Relaxed structures: C2/c Ta2O5(111) on R-3m BaSiF6(10-10)

1 cell of Ta2O5(111) on 1 of BaSiF6(10-10), with [1-10] along [0001]; the film is strained by +3.1% and −4.2% in the plane and −0.7% along its normal. The learned potential PET-MAD placed the film on the substrate, for up to three pairs of terminations. DFT then relaxed up to 6 Å on each side of the interface, with the rest of the substrate held and the rest of the film rigid, and the same atoms of each slab alone.

The interface (9 Ba, 54 F, 60 O, 9 Si and 24 Ta atoms), relaxed in r2SCAN+rVV10:
156
Lattice="6.9385 0 0 0 7.1311 0 0 0 53.76" pbc="T T F"
F 4.619 7.128 7.377
F 6.694 1.175 8.035
F 6.703 5.965 8.036
Si 5.69 0.002 8.67
Ba 2.178 0.002 8.851
F 4.68 1.203 9.398
F 4.688 5.926 9.4
F 0.153 3.567 9.5
F 2.195 2.389 10.036
F 2.198 4.743 10.035
F 6.655 0.005 10.115
Si 1.205 3.567 10.78
Ba 4.721 3.567 10.816
F 2.455 0 11.537
F 0.265 2.373 11.538
F 0.264 4.763 11.537
F 2.275 3.567 12.098
F 4.457 1.182 12.214
F 4.459 5.947 12.216
Si 3.466 0 12.909
Ba 6.924 0.003 12.877
F 2.47 1.187 13.592
F 4.782 3.566 13.594
F 2.47 5.944 13.592
F 4.469 0 14.278
F 6.782 2.378 14.279
F 6.782 4.753 14.279
Ba 2.313 3.566 14.965
Si 5.782 3.566 14.965
F 0.157 0 15.652
F 4.782 2.378 15.651
F 4.782 4.753 15.651
F 2.156 1.187 16.338
F 6.782 3.566 16.336
F 2.156 5.944 16.338
Si 1.156 0 17.024
Ba 4.626 0 17.024
F 0.157 1.187 17.709
F 2.47 3.566 17.711
F 0.157 5.944 17.709
F 2.156 0 18.395
F 4.469 2.378 18.397
F 4.469 4.753 18.397
Ba 0 3.566 19.082
Si 3.469 3.566 19.082
F 4.783 0 19.77
F 2.47 2.378 19.768
F 2.47 4.753 19.768
F 6.782 1.187 20.455
F 4.469 3.566 20.453
F 6.782 5.944 20.455
Ba 2.305 0.019 21.139
Si 5.785 7.13 21.142
F 4.775 1.187 21.809
F 4.786 5.947 21.826
F 0.111 3.55 21.927
F 6.783 0.007 22.507
F 2.161 2.444 22.513
F 2.07 4.834 22.511
Ba 4.617 3.542 23.211
Si 1.162 3.603 23.268
F 2.537 0.23 24.003
F 0.235 2.395 24.01
F 0.121 4.764 23.962
F 4.855 1.008 24.435
F 2.214 3.677 24.548
F 4.298 5.837 24.505
Si 3.689 0.09 25.189
Ba 0.166 7.029 25.414
F 3.149 1.516 25.917
F 2.554 6.328 26.158
F 4.747 6.887 26.514
O 3.731 4.269 27.158
O 6.805 4.968 27.161
O 5.477 2.164 27.741
O 1.546 2.624 27.933
Ta 3.602 2.532 28.037
Ta 3.5 5.89 28.186
O 3.218 0.609 28.326
O 0.265 0.138 28.374
Ta 0.119 1.941 28.896
Ta 0.072 5.375 28.868
O 2.011 5.302 29.091
O 5.025 5.896 29.288
O 3.814 3.167 29.721
O 6.455 3.691 29.807
O 5.574 1.298 30.414
O 1.25 1.812 30.56
O 0.108 6.216 31.008
Ta 5.076 3.083 31.332
Ta 5.082 6.75 31.308
O 3.123 6.814 31.27
O 4.83 4.856 31.748
O 1.867 4.24 31.794
Ta 1.671 6.027 32.222
O 3.62 2.283 32.269
Ta 1.69 2.368 32.264
O 6.6 2.942 32.573
O 5.433 0.184 32.996
O 1.108 0.673 33.133
O 0.22 5.427 33.719
O 2.835 5.916 33.857
O 1.665 3.157 34.278
Ta 6.597 0.093 34.6
Ta 6.585 3.726 34.56
O 4.654 3.788 34.565
O 3.432 1.225 35.065
O 6.385 1.857 35.069
Ta 3.214 2.987 35.532
O 5.162 6.425 35.569
Ta 3.23 6.484 35.571
O 1.211 7.057 35.851
O 0.043 4.299 36.274
O 2.657 4.788 36.411
O 1.769 2.411 36.997
O 4.384 2.9 37.135
O 3.214 0.141 37.557
Ta 1.195 0.71 37.838
O 6.203 0.772 37.843
Ta 1.207 4.208 37.878
O 4.981 5.34 38.343
O 0.995 5.972 38.347
O 6.711 3.409 38.847
Ta 4.779 3.469 38.849
Ta 4.763 7.103 38.81
O 2.76 4.041 39.129
O 1.592 1.283 39.552
O 4.206 1.772 39.69
O 3.318 6.526 40.275
O 5.933 7.015 40.413
O 4.763 4.256 40.835
Ta 2.747 1.172 41.183
Ta 2.721 4.83 41.16
O 0.801 4.913 41.178
O 2.556 2.96 41.63
O 6.57 2.371 41.721
O 1.303 0.387 42.146
Ta 6.273 0.463 42.092
Ta 6.247 4.14 42.098
O 4.331 1.012 42.362
O 3.167 5.4 42.854
O 5.798 5.935 43.008
O 4.894 3.549 43.584
O 0.608 4.144 43.778
O 6.358 1.292 44.146
O 2.383 1.818 44.376
Ta 4.354 1.849 44.535
Ta 4.265 5.294 44.553
O 4.173 7.087 44.951
Ta 0.881 1.359 45.295
Ta 0.758 4.694 45.478
O 2.76 4.723 45.503
O 5.842 5.039 45.693
O 1.009 6.73 45.876
O 4.618 2.414 46.15
O 0.73 2.93 46.348

The strained slab of C2/c Ta2O5(111) alone (60 O and 24 Ta atoms), relaxed in r2SCAN+rVV10:
84
Lattice="6.9385 0 0 0 7.1311 0 0 0 33.6" pbc="T T F"
O 3.707 4.285 7.149
O 6.764 4.821 7.36
O 3.424 0.478 7.656
O 5.538 2.189 7.812
O 1.668 2.51 8.004
Ta 3.676 2.519 8.014
Ta 3.56 5.842 8.22
O 0.267 0.133 8.561
Ta 0.167 1.929 8.946
Ta 0.092 5.375 8.98
O 2.063 5.383 9.159
O 5.02 5.926 9.377
O 3.829 3.072 9.716
O 6.48 3.672 9.923
O 5.585 1.284 10.492
O 1.272 1.827 10.648
O 0.109 6.209 11.147
Ta 5.134 3.076 11.404
O 3.13 6.84 11.353
Ta 5.095 6.756 11.409
O 4.805 4.846 11.784
O 1.885 4.251 11.885
O 3.645 2.294 12.328
Ta 1.725 2.375 12.347
Ta 1.688 6.038 12.32
O 6.614 2.957 12.668
O 5.447 0.198 13.091
O 1.122 0.687 13.228
O 0.234 5.441 13.814
O 2.849 5.931 13.952
O 1.679 3.172 14.373
Ta 6.61 0.108 14.695
Ta 6.598 3.741 14.655
O 4.667 3.803 14.66
O 3.446 1.239 15.16
O 6.398 1.872 15.164
Ta 3.228 3.002 15.627
O 5.176 6.439 15.664
Ta 3.244 6.499 15.666
O 1.224 7.072 15.946
O 0.057 4.314 16.369
O 2.671 4.803 16.506
O 1.783 2.426 17.092
O 4.397 2.915 17.23
O 3.228 0.156 17.652
Ta 1.209 0.725 17.933
O 6.216 0.787 17.938
Ta 1.221 4.223 17.973
O 4.994 5.355 18.438
O 1.009 5.987 18.442
O 6.725 3.423 18.942
Ta 4.792 3.483 18.944
Ta 4.777 7.117 18.905
O 2.773 4.056 19.224
O 1.606 1.298 19.647
O 4.22 1.787 19.785
O 3.332 6.541 20.37
O 5.946 7.03 20.508
O 4.777 4.271 20.93
Ta 2.76 1.187 21.279
Ta 2.735 4.844 21.255
O 0.815 4.927 21.273
O 2.57 2.975 21.725
O 6.584 2.385 21.816
O 1.317 0.401 22.241
Ta 6.287 0.478 22.187
Ta 6.261 4.154 22.193
O 4.344 1.027 22.457
O 3.181 5.415 22.949
O 5.811 5.95 23.103
O 4.907 3.563 23.679
O 0.622 4.158 23.873
O 6.372 1.307 24.241
O 2.396 1.833 24.471
Ta 4.368 1.864 24.63
Ta 4.279 5.309 24.648
O 4.186 7.101 25.046
Ta 0.895 1.374 25.39
Ta 0.772 4.709 25.574
O 2.774 4.738 25.598
O 5.856 5.053 25.788
O 1.022 6.744 25.971
O 4.631 2.429 26.246
O 0.744 2.945 26.443
